Relaxed point defects in GaAl3N4 (Cm)

Each is one defect in a periodic cell, named by the atoms that it adds and removes. Nearby atoms may have rearranged, and its site needn't be the most stable one. Unless it was free, the lattice is the bulk crystal's, which may come from another functional.

One interstitial N atom (Al24Ga8N33, charge -3), loosely relaxed in r2SCAN:
65
Lattice="-8.2795 -1.5627 4.7637 0.5964 -1.5627 9.5342 -5.7185 7.8135 -0.0023" pbc="T T T"
N -4.022 4.616 0.868
N -1.498 -0.065 1.314
Al -6.988 3.135 2.421
Al -7.032 6.251 2.366
Al -4.359 4.754 2.709
Al -4.381 1.563 2.783
N -5.274 3.201 3.237
N -5.35 -0.007 3.325
N -5.343 6.294 3.251
N -2.668 1.568 3.59
N -8.406 3.1 3.645
N -8.423 6.241 3.637
Ga -2.61 0.025 4.752
Ga -8.233 4.666 4.754
Ga -8.19 -1.501 4.867
Ga -8.187 1.478 4.869
Al -5.503 3.305 5.111
Al -11.242 4.515 5.111
Al -5.633 6.343 5.135
Al -5.84 0.001 5.272
N -6.36 1.863 5.607
N -12.08 5.958 5.617
N -0.92 -0.008 5.745
N -6.52 4.787 5.67
N -4.032 0.001 6.088
N -9.777 1.6 6.085
N -3.893 3.189 6.083
N -9.619 4.633 6.085
N -7.63 0.002 6.17
Al -9.35 -0.013 7.097
Al -3.913 1.577 7.101
Al -9.551 3.099 7.141
Al -9.636 6.234 7.098
Al -7.007 -1.409 7.411
Al -7.001 1.412 7.417
Al -6.938 4.673 7.524
Al -1.269 -0.044 7.572
N -2.217 1.54 8.047
N -7.887 3.088 8.043
N -7.951 6.212 8.049
N -5.298 -1.547 8.366
N -7.926 -0.009 8.436
N -5.293 1.545 8.366
N -10.968 3.152 8.377
N -5.258 4.702 8.387
Ga -5.196 -0.001 9.51
Ga -10.794 1.558 9.49
Ga -5.153 3.119 9.482
Ga -10.862 4.717 9.497
Al -2.511 -1.595 9.932
Al -2.506 1.501 9.932
Al -8.195 3.098 9.92
Al -8.221 -0.004 10.152
N -3.457 -0.043 10.446
N -9.135 1.585 10.515
N -9.157 4.659 10.454
N -12.255 4.715 10.847
N -6.545 3.109 10.86
N -6.508 0.007 10.956
Al -6.41 -1.566 11.949
Al -12.118 3.153 11.924
Al -9.499 1.532 12.331
Al -9.519 4.683 12.33
N -10.424 3.088 12.787
N -7.856 -1.577 13.096

One interstitial N atom (Al24Ga8N33, charge +2, atomic moments summing to 0.7 μB), loosely relaxed in r2SCAN:
65
Lattice="-8.2795 -1.5627 4.7637 0.5964 -1.5627 9.5342 -5.7185 7.8135 -0.0023" pbc="T T T"
N -4.013 4.721 0.933
N -1.495 -0.055 1.264
Al -1.73 1.551 2.111
Al -7.007 3.168 2.424
Al -7.043 6.248 2.382
Al -4.439 1.562 2.807
Al -4.379 4.647 2.783
Al -10.107 6.269 2.793
N -5.343 0.004 3.322
N -5.341 3.13 3.302
N -5.352 6.2 3.293
N -2.723 1.576 3.639
N -8.424 3.145 3.647
N -8.417 6.273 3.644
Ga -2.572 0.016 4.769
Ga -8.297 1.586 4.775
Ga -2.577 3.14 4.769
Ga -8.292 4.713 4.774
Al -11.34 4.689 5.126
Al -5.64 0.024 5.188
Al -5.631 3.17 5.158
Al -5.637 6.266 5.179
N -0.84 0.029 5.702
N -6.569 1.603 5.71
N -6.572 4.716 5.694
N -12.282 6.244 5.66
N -3.987 0.026 6.101
N -9.738 1.609 6.076
N -3.988 3.145 6.097
N -9.719 4.716 6.093
Al -3.863 -1.535 7.134
Al -3.833 1.584 7.132
Al -9.597 3.164 7.147
Al -3.869 4.704 7.15
Al -6.804 -1.862 7.449
Al -6.786 1.907 7.508
Al -6.951 4.778 7.535
N -8.053 -0.329 7.593
Al -1.24 0.017 7.57
N -2.207 -1.519 8.042
N -2.176 1.591 8.047
N -7.917 3.236 8.059
N -5.269 -1.544 8.415
N -7.736 0.468 8.444
N -5.217 1.597 8.43
N -10.981 3.137 8.407
N -5.272 4.707 8.4
Ga 0.569 -1.55 9.527
Ga -5.121 0.018 9.556
Ga -5.13 3.182 9.569
Ga -10.861 4.68 9.561
Al -2.549 -1.6 9.88
Al -2.514 1.625 9.893
Al -8.206 3.158 9.944
Al -8.203 0.044 10.29
N -3.359 0.016 10.49
N -9.147 1.604 10.489
N -9.158 4.689 10.471
N -6.486 0.011 10.944
N -6.556 3.131 10.869
N -12.273 4.707 10.872
Al -6.406 -1.582 11.962
Al -9.523 1.612 12.347
N -10.471 3.15 12.815
N -7.829 -1.541 13.188

One interstitial N atom (Al24Ga8N33, charge -2, atomic moments summing to 0.8 μB), loosely relaxed in r2SCAN:
65
Lattice="-8.2795 -1.5627 4.7637 0.5964 -1.5627 9.5342 -5.7185 7.8135 -0.0023" pbc="T T T"
N -4.003 4.626 0.882
N -1.5 -0.068 1.307
Al -6.994 3.133 2.41
Al -7.035 6.246 2.368
Al -4.361 4.739 2.723
Al -4.382 1.565 2.778
N -5.289 3.187 3.247
N -5.347 0.006 3.319
N -5.34 6.296 3.254
N -2.679 1.563 3.595
N -8.407 3.105 3.64
N -8.424 6.246 3.637
Ga -8.238 -1.561 4.82
Ga -2.602 0.021 4.756
Ga -8.208 1.503 4.842
Ga -8.245 4.672 4.752
Al -5.538 3.272 5.12
Al -11.254 4.533 5.096
Al -5.633 6.329 5.142
Al -5.781 0.012 5.252
N -12.108 6.002 5.543
N -6.431 1.823 5.622
N -0.893 0.007 5.733
N -6.53 4.775 5.67
N -4.023 0.005 6.094
N -9.732 1.572 6.094
N -3.92 3.169 6.082
N -9.643 4.641 6.084
N -7.573 -0.148 6.259
Al -9.422 -0.036 7.113
Al -3.885 1.575 7.117
Al -9.552 3.101 7.146
Al -9.62 6.237 7.105
Al -6.985 -1.454 7.444
Al -6.963 1.489 7.466
Al -6.943 4.684 7.521
Al -1.25 -0.029 7.57
N -7.887 3.116 8.047
N -7.939 6.228 8.044
N -2.198 1.546 8.053
N -5.295 -1.548 8.366
N -7.958 0.089 8.374
N -5.273 1.551 8.376
N -10.969 3.143 8.379
N -5.262 4.683 8.376
Ga -5.178 0 9.516
Ga -10.807 1.556 9.497
Ga -5.139 3.118 9.498
Ga -10.862 4.708 9.503
Al -2.516 -1.59 9.926
Al -2.484 1.507 9.935
Al -8.199 3.112 9.924
Al -8.223 0.022 10.114
N -3.445 -0.032 10.445
N -9.141 1.595 10.509
N -9.158 4.669 10.452
N -6.521 0.003 10.933
N -6.543 3.112 10.859
N -12.258 4.71 10.851
Al -6.41 -1.566 11.945
Al -12.119 3.143 11.914
Al -9.495 1.54 12.324
Al -9.52 4.689 12.325
N -10.426 3.089 12.777
N -7.838 -1.579 13.137

One interstitial Ga atom (Al24Ga9N32, charge +3), loosely relaxed in r2SCAN:
65
Lattice="-8.2795 -1.5627 4.7637 0.5964 -1.5627 9.5342 -5.7185 7.8135 -0.0023" pbc="T T T"
N -3.854 4.734 0.987
N -1.465 -0.113 1.222
Al -2.024 1.43 1.912
Al -6.979 3.116 2.421
Al -6.983 6.257 2.391
Al -4.46 1.561 2.829
Al -4.443 4.709 2.809
N -5.303 -0.024 3.303
N -5.317 3.134 3.319
N -5.317 6.287 3.294
N -2.66 1.622 3.631
N -8.4 3.116 3.636
N -8.386 6.276 3.61
Ga -8.255 4.711 4.727
Ga -2.503 -0.001 4.757
Ga -8.232 1.554 4.78
Ga -2.709 3.153 4.851
Al -11.372 4.8 5.063
Al -5.602 0.001 5.167
Al -5.653 3.134 5.181
Al -5.619 6.241 5.173
N -6.576 -1.527 5.69
N -0.801 -0.01 5.696
N -6.516 1.559 5.705
N -6.562 4.682 5.679
N -9.72 4.792 5.984
N -3.938 0.029 6.071
N -9.721 1.555 6.112
N -4.018 3.121 6.145
Al -10.1 3.257 6.807
Al -3.837 -1.535 7.104
Al -3.762 1.547 7.132
Al -3.861 4.699 7.152
Al -6.923 -1.536 7.542
Al -1.179 -0.035 7.535
Al -6.944 4.636 7.514
Al -6.623 1.562 7.564
N -2.1 1.557 8.01
N -7.885 6.212 7.985
Ga -9.018 1.431 8.139
N -7.803 2.998 8.105
N -7.676 0.085 8.178
N -5.205 -1.568 8.402
N -10.994 3.099 8.405
N -5.247 4.669 8.408
N -5.018 1.554 8.511
Ga -10.842 4.679 9.534
Ga -5.12 6.25 9.52
Ga -5.074 -0.052 9.565
Ga -5.07 3.164 9.573
Al -2.511 -1.718 9.796
Al -2.56 1.59 9.798
Al -8.057 -0.09 10.034
Al -8.098 3.149 9.988
N -9.089 1.534 10.337
N -9.131 4.628 10.439
N -3.225 -0.049 10.527
N -6.424 -0.021 10.935
N -6.462 3.107 10.908
N -12.247 4.681 10.86
Al -6.385 -1.603 11.953
Al -9.463 1.565 12.281
Al -9.471 4.686 12.294
N -10.44 3.117 12.761
N -7.798 -1.561 13.188

One interstitial Ga atom (Al24Ga9N32, charge +1), loosely relaxed in r2SCAN:
65
Lattice="-8.2795 -1.5627 4.7637 0.5964 -1.5627 9.5342 -5.7185 7.8135 -0.0023" pbc="T T T"
N -4.016 4.758 0.925
N -1.5 0.005 1.284
Al -2.1 1.636 1.974
Al -6.985 3.194 2.417
Al -7.007 6.307 2.377
Al -4.643 1.538 2.763
Al -4.38 4.722 2.762
N -5.364 -0.103 3.315
N -5.348 3.198 3.296
N -5.319 6.294 3.277
N -8.4 3.144 3.605
N -8.389 6.253 3.63
N -3.008 1.512 3.652
Ga -2.567 0.01 4.739
Ga -8.297 1.572 4.742
Ga -2.668 3.101 4.706
Ga -8.274 4.691 4.746
Ga -8.301 -1.531 4.804
Al -5.631 3.148 5.147
Al -11.343 4.715 5.148
Al -5.629 6.241 5.145
Al -5.616 -0.02 5.173
N -6.566 -1.551 5.718
N -0.811 -0.003 5.68
N -6.533 1.565 5.679
N -6.559 4.688 5.675
N -9.86 1.682 5.832
N -3.969 -0.015 6.1
N -3.988 3.146 6.089
N -9.686 4.703 6.065
Al -9.639 3.118 7.044
Al -3.763 1.568 7.068
Al -3.851 4.688 7.149
Al -9.529 6.236 7.116
Al -1.203 -0.023 7.534
Al -6.589 1.626 7.541
Al -6.913 4.691 7.511
Al -6.816 -1.587 7.583
N -2.129 1.56 7.93
N -7.845 3.051 8.026
N -7.871 6.226 8.01
Ga -8.83 0.974 8.185
N -5.115 -1.628 8.431
N -7.233 0.037 8.415
N -10.977 3.127 8.375
N -5.253 4.727 8.399
N -4.989 1.639 8.463
Ga -5.167 -0.013 9.479
Ga -10.832 4.639 9.544
Ga -5.105 3.218 9.561
Al -2.625 1.668 9.732
Al -2.538 -1.646 9.838
Al -8.153 3.133 9.939
Al -7.972 -0.102 10.18
N -9.056 1.502 10.383
N -3.301 0.002 10.495
N -9.124 4.635 10.456
N -12.263 4.674 10.846
N -6.525 3.154 10.86
N -6.341 -0.019 11.054
Al -6.397 -1.654 11.98
Al -9.473 1.562 12.278
Al -9.475 4.661 12.313
N -10.443 3.103 12.801
N -7.817 -1.567 13.173

One interstitial Ga atom (Al24Ga9N32, charge +2, atomic moments summing to 0.8 μB), loosely relaxed in r2SCAN:
65
Lattice="-8.2795 -1.5627 4.7637 0.5964 -1.5627 9.5342 -5.7185 7.8135 -0.0023" pbc="T T T"
N -3.992 4.742 0.923
N -1.478 -0.047 1.256
Al -2.087 1.536 1.908
Al -6.977 3.162 2.41
Al -6.998 6.279 2.381
Al -4.55 1.55 2.8
Al -4.391 4.726 2.759
N -5.331 -0.061 3.31
N -5.324 3.171 3.302
N -5.322 6.287 3.281
N -2.829 1.541 3.638
N -8.397 3.129 3.61
N -8.389 6.258 3.622
Ga -8.264 1.559 4.743
Ga -8.271 4.695 4.735
Ga -8.28 -1.552 4.778
Ga -2.537 -0.009 4.756
Ga -2.712 3.16 4.754
Al -11.346 4.724 5.134
Al -5.61 -0.015 5.171
Al -5.645 3.142 5.158
Al -5.625 6.237 5.155
N -6.56 -1.552 5.705
N -0.809 -0.013 5.694
N -6.53 1.56 5.677
N -6.563 4.683 5.672
N -9.774 1.621 5.957
N -3.956 0.006 6.087
N -4.003 3.137 6.111
N -9.693 4.723 6.051
Al -3.829 -1.555 7.111
Al -3.776 1.561 7.103
Al -9.652 3.189 7.055
Al -3.851 4.693 7.155
Al -1.197 -0.027 7.54
Al -6.643 1.587 7.53
Al -6.914 4.682 7.506
Al -6.867 -1.572 7.561
N -2.125 1.562 7.975
N -7.872 3.046 8.037
N -7.883 6.219 8
Ga -8.963 1.14 8.236
N -7.476 0.041 8.29
N -5.162 -1.576 8.422
N -10.994 3.157 8.381
N -5.254 4.701 8.396
N -5.051 1.594 8.461
Ga -5.091 -0.012 9.525
Ga -10.849 4.677 9.542
Ga -5.098 3.184 9.552
Al -2.523 -1.68 9.817
Al -2.56 1.669 9.781
Al -8.143 3.144 9.963
Al -7.999 -0.114 10.122
N -9.067 1.508 10.372
N -9.133 4.641 10.449
N -3.255 -0.007 10.509
N -6.51 3.133 10.869
N -12.258 4.679 10.857
N -6.369 -0.02 10.987
Al -6.385 -1.628 11.967
Al -9.471 1.564 12.278
Al -9.474 4.67 12.309
N -10.44 3.11 12.794
N -7.806 -1.571 13.173

One interstitial Al atom (Al25Ga8N32, charge +3), loosely relaxed in r2SCAN:
65
Lattice="-8.2795 -1.5627 4.7637 0.5964 -1.5627 9.5342 -5.7185 7.8135 -0.0023" pbc="T T T"
Al -3.019 3.156 0.401
N -3.997 4.694 0.914
N -1.376 -0.012 1.356
Al -1.28 1.562 2.373
Al -7.003 3.123 2.39
Al -7.062 6.21 2.377
Al -4.32 1.583 2.762
Al -4.393 4.637 2.775
N -5.304 0.012 3.14
N -5.324 3.083 3.299
N -5.411 6.139 3.313
N -2.654 1.571 3.65
N -8.381 3.122 3.649
N -8.434 6.254 3.648
Ga -8.281 -1.557 4.764
Ga -2.55 0.003 4.756
Ga -8.276 1.564 4.757
Ga -8.266 4.68 4.764
Al -5.67 0.002 4.88
Al -5.597 3.122 5.177
Al -11.332 4.699 5.152
Al -5.658 6.214 5.188
N -0.84 0.004 5.684
N -6.56 4.653 5.714
N -6.515 -1.482 5.751
N -6.508 1.48 5.762
N -4.071 0.016 6.14
N -9.642 1.58 6.125
N -3.945 3.159 6.085
N -9.692 4.695 6.076
Al -3.726 1.674 7.143
Al -9.616 3.17 7.141
Al -9.452 6.177 7.138
Al -5.673 0.022 7.191
Al -7.133 -1.755 7.549
Al -1.169 0.027 7.549
Al -7.153 1.765 7.541
Al -6.901 4.729 7.556
N -7.784 0.005 8.002
N -2.124 -1.526 8.062
N -2.116 1.589 8.064
N -7.96 3.253 8.081
N -5.286 -1.467 8.317
N -5.285 1.501 8.319
N -10.994 3.159 8.385
N -5.217 4.692 8.411
Ga -10.817 1.599 9.516
Ga -5.122 3.132 9.531
Ga -10.847 4.701 9.516
Ga -5.072 0.019 9.68
Al -2.434 -1.548 9.937
Al -8.182 0.015 9.928
Al -8.206 3.156 9.946
N -9.102 1.579 10.438
N -9.122 4.726 10.424
N -3.339 0.03 10.454
N -6.54 3.106 10.842
N -12.262 4.702 10.823
N -6.545 0.014 10.857
Al -6.427 -1.56 11.852
Al -12.11 3.154 11.899
Al -9.458 1.595 12.304
Al -9.484 4.681 12.266
N -10.442 3.15 12.815
N -7.756 -1.561 13.176

One interstitial Al atom (Al25Ga8N32, charge +2, atomic moments summing to 0.6 μB), loosely relaxed in r2SCAN:
65
Lattice="-8.2795 -1.5627 4.7637 0.5964 -1.5627 9.5342 -5.7185 7.8135 -0.0023" pbc="T T T"
Al -3.015 3.158 0.407
N -3.983 4.697 0.921
N -1.372 -0.009 1.355
Al -1.284 1.566 2.376
Al -7.005 3.127 2.392
Al -7.069 6.207 2.376
Al -4.319 1.585 2.76
Al -4.387 4.637 2.776
N -5.307 0.01 3.143
N -5.328 3.084 3.3
N -5.413 6.141 3.311
N -2.662 1.57 3.644
N -8.39 3.129 3.638
N -8.434 6.252 3.648
Ga -2.542 0.002 4.761
Ga -8.268 1.573 4.755
Ga -8.265 4.681 4.759
Al -5.664 0.003 4.89
Al -5.601 3.123 5.177
Al -11.333 4.699 5.153
Al -5.651 6.215 5.192
N -6.519 -1.491 5.738
N -0.818 0.005 5.687
N -6.561 4.654 5.71
N -6.504 1.492 5.755
N -4.074 0.015 6.144
N -9.642 1.58 6.124
N -3.945 3.161 6.086
N -9.69 4.695 6.076
Al -3.732 1.671 7.144
Al -9.623 3.167 7.143
Al -9.458 6.18 7.138
Al -5.67 0.023 7.198
Al -7.135 -1.75 7.542
Al -1.166 0.027 7.546
Al -7.144 1.765 7.54
Al -6.903 4.729 7.552
N -7.799 0.008 8.009
N -2.128 -1.526 8.063
N -2.12 1.59 8.063
N -7.964 3.25 8.082
N -5.299 -1.469 8.307
N -5.29 1.503 8.319
N -10.996 3.153 8.391
N -5.228 4.69 8.402
Ga -10.817 1.592 9.511
Ga -5.115 3.132 9.533
Ga -10.841 4.706 9.517
Ga -5.07 0.016 9.674
Al -2.434 -1.551 9.939
Al -8.179 0.015 9.93
Al -8.202 3.155 9.957
N -9.104 1.576 10.434
N -9.11 4.723 10.43
N -3.336 0.028 10.452
N -6.539 3.104 10.846
N -12.262 4.695 10.83
N -6.542 0.016 10.861
Al -6.431 -1.564 11.853
Al -12.116 3.154 11.905
Al -9.458 1.601 12.298
Al -9.477 4.676 12.266
N -10.447 3.15 12.816
N -7.761 -1.557 13.176
Ga -7.679 -3.122 14.289

N in place of one Ga atom (Al24Ga7N33, charge +2), loosely relaxed in r2SCAN:
64
Lattice="-8.2795 -1.5627 4.7637 0.5964 -1.5627 9.5342 -5.7185 7.8135 -0.0023" pbc="T T T"
Al -3.067 3.122 0.402
N -3.992 4.685 0.936
N -1.141 0.003 1.063
Al -6.944 6.204 2.344
Al -6.989 3.089 2.41
Al -4.355 1.552 2.774
Al -4.349 4.676 2.799
N -5.31 -0.018 3.284
N -5.303 3.115 3.31
N -5.323 6.24 3.291
N -2.647 1.53 3.603
N -8.349 6.264 3.595
N -8.397 3.059 3.66
N -8.267 -1.556 4.761
Ga -2.552 -0.007 4.776
Ga -8.272 1.529 4.837
Ga -8.276 4.68 4.762
Al -5.682 0.035 5.116
Al -11.399 4.662 5.111
Al -5.619 3.133 5.187
Al -5.62 6.248 5.172
N -6.891 -1.56 5.509
N -0.822 -0.013 5.742
N -6.556 1.568 5.711
N -6.544 4.694 5.733
N -4.034 -0.003 6.069
N -9.697 1.588 6.106
N -9.751 4.729 6.06
N -3.979 3.152 6.154
Al -3.884 -1.545 7.125
Al -9.509 0.048 7.127
Al -9.566 3.162 7.145
Al -3.851 1.559 7.16
Al -7.024 -1.556 7.535
Al -1.238 -0.055 7.575
Al -6.918 1.591 7.566
Al -6.955 4.748 7.57
N -2.224 -1.56 8.024
N -7.881 0.022 8.071
N -2.142 1.53 8.064
N -7.859 3.165 8.059
N -5.306 -1.536 8.34
N -5.238 1.625 8.438
N -10.945 3.131 8.411
N -5.219 5.008 8.624
Ga -5.13 -0.001 9.541
Ga -10.83 1.561 9.535
Ga -10.825 4.714 9.504
Ga -5.116 3.163 9.604
Al -2.454 -1.558 9.865
Al -8.19 3.119 9.936
Al -8.19 -0.008 9.959
N -9.076 4.716 10.444
N -3.37 -0.023 10.454
N -9.112 1.558 10.461
N -12.234 4.685 10.843
N -6.542 -0.052 10.918
N -6.54 3.09 10.879
Al -6.373 -1.636 11.936
Al -12.081 3.184 11.924
Al -9.482 1.54 12.308
Al -9.454 4.69 12.295
N -10.421 3.128 12.812
N -7.784 -1.883 13.396

N in place of one Ga atom (Al24Ga7N33, charge -2), loosely relaxed in r2SCAN:
64
Lattice="-8.2795 -1.5627 4.7637 0.5964 -1.5627 9.5342 -5.7185 7.8135 -0.0023" pbc="T T T"
N -4.015 4.657 0.926
N -1.335 -0.074 1.389
Al -6.981 6.181 2.391
Al -4.352 1.541 2.76
Al -4.37 4.667 2.773
N -5.328 -0.016 3.286
N -5.323 3.101 3.278
N -5.319 6.22 3.307
N -2.652 1.561 3.582
N -8.409 3.156 3.641
N -8.416 6.245 3.604
Ga -2.573 0.003 4.717
Ga -8.292 1.487 4.747
Ga -8.311 4.691 4.759
Al -11.475 4.704 5.139
Al -5.705 -0.022 5.164
Al -5.639 3.121 5.16
Al -5.64 6.239 5.176
N -8.375 -1.028 5.445
N -0.871 -0.015 5.634
N -6.563 1.569 5.694
N -6.581 4.686 5.665
N -6.653 -1.555 5.782
N -3.958 3.112 6.039
N -4.002 -0.015 6.062
N -9.71 1.579 6.085
N -9.76 4.706 6.067
Al -9.451 -0.013 7.082
Al -3.876 1.565 7.114
Al -9.584 3.133 7.118
Al -3.883 4.675 7.149
Al -9.574 6.246 7.131
Al -1.212 0.017 7.51
Al -6.927 1.565 7.549
Al -6.943 -1.561 7.599
Al -6.878 4.684 7.554
N -2.221 1.572 8.034
N -7.915 3.123 8.042
N -7.886 6.248 8.019
N -7.861 0.012 8.116
N -5.248 4.538 8.3
N -5.233 -1.585 8.407
N -5.243 1.526 8.387
N -10.963 3.121 8.389
Ga -5.077 -0.011 9.51
Ga -10.82 1.541 9.498
Ga -5.131 3.144 9.492
Ga -10.825 4.674 9.528
Al -2.38 -1.59 9.896
Al -2.471 1.554 9.915
Al -8.179 3.11 9.924
Al -8.172 -0.015 9.971
N -3.348 -0.04 10.444
N -9.088 4.687 10.448
N -9.112 1.555 10.464
N -6.473 0.001 10.815
N -12.245 4.68 10.839
N -6.531 3.081 10.86
Al -6.421 -1.563 11.898
Al -6.421 1.525 11.917
Al -9.493 1.55 12.322
Al -9.503 4.674 12.297
N -10.464 3.124 12.809
N -7.852 -1.277 12.906

N in place of one Ga atom (Al24Ga7N33, charge -4), loosely relaxed in r2SCAN:
64
Lattice="-8.2795 -1.5627 4.7637 0.5964 -1.5627 9.5342 -5.7185 7.8135 -0.0023" pbc="T T T"
N -3.986 4.682 0.911
N -1.884 -0.023 1.418
N -0.339 -0.006 1.379
Al -6.915 6.317 2.312
Al -4.323 1.549 2.724
Al -4.354 4.67 2.765
N -5.297 0.009 3.248
N -5.301 3.1 3.275
N -5.288 6.149 3.368
N -2.637 1.589 3.595
N -8.376 3.137 3.62
N -8.381 6.233 3.622
Ga -2.52 0.014 4.712
Ga -8.278 1.477 4.72
Ga -8.242 4.682 4.747
Al -5.587 0.021 5.136
Al -11.314 4.676 5.141
Al -5.61 3.132 5.163
Al -5.613 6.236 5.182
N -0.822 -0.001 5.65
N -6.546 1.572 5.675
N -6.547 4.68 5.673
N -11.709 6.259 5.887
N -3.9 0.114 6.032
N -9.634 4.577 6.045
N -9.686 1.527 6.071
N -3.936 3.149 6.053
Al -9.865 6.252 6.952
Al -9.464 -0.087 7.06
Al -3.825 1.6 7.129
Al -9.537 3.082 7.119
Al -3.875 4.703 7.172
Al -7.13 -1.562 7.361
Al -1.214 -0.027 7.533
Al -6.904 1.587 7.544
Al -6.931 4.722 7.545
N -8.012 6.256 7.922
N -2.168 1.587 8.046
N -7.845 0.096 8.132
N -7.893 3.125 8.054
N -5.279 4.572 8.274
N -5.326 -1.569 8.435
N -5.222 1.572 8.373
N -10.945 3.104 8.362
Ga -5.172 0.006 9.481
Ga -10.803 1.554 9.504
Ga -5.118 3.209 9.493
Ga -10.9 4.684 9.491
Al -2.624 -1.565 9.771
Al -8.16 0.008 9.95
Al -2.469 1.547 9.915
Al -8.179 3.141 9.924
N -3.465 0.03 10.398
N -9.193 4.651 10.405
N -9.1 1.57 10.468
N -6.513 0.022 10.86
N -6.524 3.13 10.855
N -12.249 4.687 10.869
Al -6.434 -1.563 11.926
Al -6.391 1.568 11.904
Al -9.464 1.561 12.314
Al -9.464 4.691 12.274
N -10.429 3.122 12.793
N -7.842 -1.442 13.025

N in place of one Ga atom (Al24Ga7N33, charge -6), loosely relaxed in r2SCAN:
64
Lattice="-8.2795 -1.5627 4.7637 0.5964 -1.5627 9.5342 -5.7185 7.8135 -0.0023" pbc="T T T"
N -3.974 4.726 0.881
N -0.32 -0.024 1.522
N -2.767 -0.023 1.925
Al -1.297 1.302 2.259
Al -7.015 6.478 2.288
Al -6.955 3.137 2.37
Al -4.112 1.37 2.609
Al -9.836 6.436 2.62
Al -4.366 4.642 2.739
N -5.305 0.013 3.242
N -5.263 3.057 3.241
N -5.238 6.118 3.383
N -8.347 3.112 3.633
N -2.582 1.643 3.721
N -8.331 6.164 3.768
Ga -2.487 0.014 4.742
Ga -8.274 1.441 4.732
Ga -8.21 4.623 4.8
Al -5.537 0.028 5.107
Al -5.57 3.117 5.122
Al -11.256 4.696 5.104
Al -5.612 6.218 5.165
N -0.795 -0.015 5.675
N -6.525 1.561 5.653
N -6.511 4.644 5.697
N -11.602 6.267 5.874
N -3.869 0.136 6.065
N -9.715 1.471 6.058
N -3.924 3.181 6.068
N -9.612 4.531 6.077
Al -9.871 6.246 6.931
Al -3.807 1.634 7.133
Al -9.541 3.022 7.121
Al -7.112 -1.569 7.309
Al -1.194 -0.024 7.546
Al -6.902 1.578 7.513
Al -6.899 4.715 7.558
N -2.137 1.618 8.022
N -7.878 3.108 8.022
N -7.964 6.252 7.972
N -7.792 0.105 8.138
N -5.23 1.638 8.339
N -10.961 3.066 8.323
N -5.24 4.612 8.277
N -5.296 -1.559 8.429
Ga -5.244 0.058 9.427
Ga -10.977 4.651 9.428
Ga -10.783 1.595 9.545
Ga -5.121 3.262 9.507
Al -2.802 -1.57 9.784
Al -8.162 -0.002 9.925
Al -2.485 1.588 9.877
Al -8.182 3.107 9.887
N -3.55 0.152 10.265
N -9.286 4.524 10.267
N -9.07 1.56 10.475
N -6.528 0.034 10.852
N -6.548 3.167 10.855
N -12.257 4.702 10.863
Al -6.406 -1.549 11.917
Al -12.102 3.177 11.945
Al -9.426 1.6 12.308
N -10.367 3.16 12.769
N -7.817 -1.451 13.018

N in place of one Ga atom (Al24Ga7N33, charge +1, atomic moments summing to 0.7 μB), loosely relaxed in r2SCAN:
64
Lattice="-8.2795 -1.5627 4.7637 0.5964 -1.5627 9.5342 -5.7185 7.8135 -0.0023" pbc="T T T"
Al -3.069 3.113 0.407
N -3.985 4.692 0.929
N -1.493 0.006 1.439
Al -1.313 1.558 2.406
Al -6.997 3.109 2.397
Al -7.024 6.259 2.39
Al -4.361 1.574 2.778
Al -4.364 4.686 2.788
N -5.292 -0.009 3.266
N -5.323 3.129 3.309
N -5.336 6.24 3.279
N -2.701 1.573 3.682
N -8.387 3.038 3.671
N -8.397 6.213 3.675
Ga -2.562 -0.01 4.784
Ga -8.266 1.479 4.833
Ga -8.276 4.651 4.795
Al -5.64 0.032 5.106
Al -11.36 4.655 5.103
Al -5.622 3.129 5.188
Al -5.622 6.249 5.158
N -12.518 6.251 5.402
N -0.822 -0.014 5.74
N -6.545 1.552 5.707
N -6.536 4.69 5.743
N -4.021 -0.008 6.095
N -9.696 1.56 6.112
N -3.98 3.146 6.15
N -9.741 4.706 6.091
Al -3.866 -1.555 7.149
Al -3.84 1.56 7.164
Al -9.561 3.138 7.15
Al -7.067 -1.551 7.466
Al -1.208 -0.075 7.588
Al -6.924 1.588 7.562
Al -6.925 4.761 7.589
N -2.207 -1.562 8.083
N -7.896 0.03 8.058
N -2.126 1.519 8.067
N -7.848 3.171 8.062
N -5.333 -1.527 8.31
N -5.239 1.653 8.426
N -10.956 3.123 8.399
N -5.116 5.018 8.533
Ga -5.146 0.018 9.513
Ga -10.834 4.719 9.472
Ga -10.836 1.576 9.553
Ga -5.112 3.2 9.602
Al -8.196 -0.007 9.941
Al -8.194 3.134 9.939
Al -2.453 -1.553 9.975
N -9.132 4.694 10.438
N -3.43 0.01 10.451
N -9.105 1.561 10.462
N -12.229 4.688 10.816
N -6.548 -0.028 10.893
N -6.544 3.124 10.882
Al -6.335 -1.612 11.879
Al -12.049 3.172 11.882
Al -9.463 1.526 12.31
Al -9.454 4.678 12.297
N -10.405 3.106 12.798
N -7.682 -1.885 13.299
N -13.144 4.687 14.06
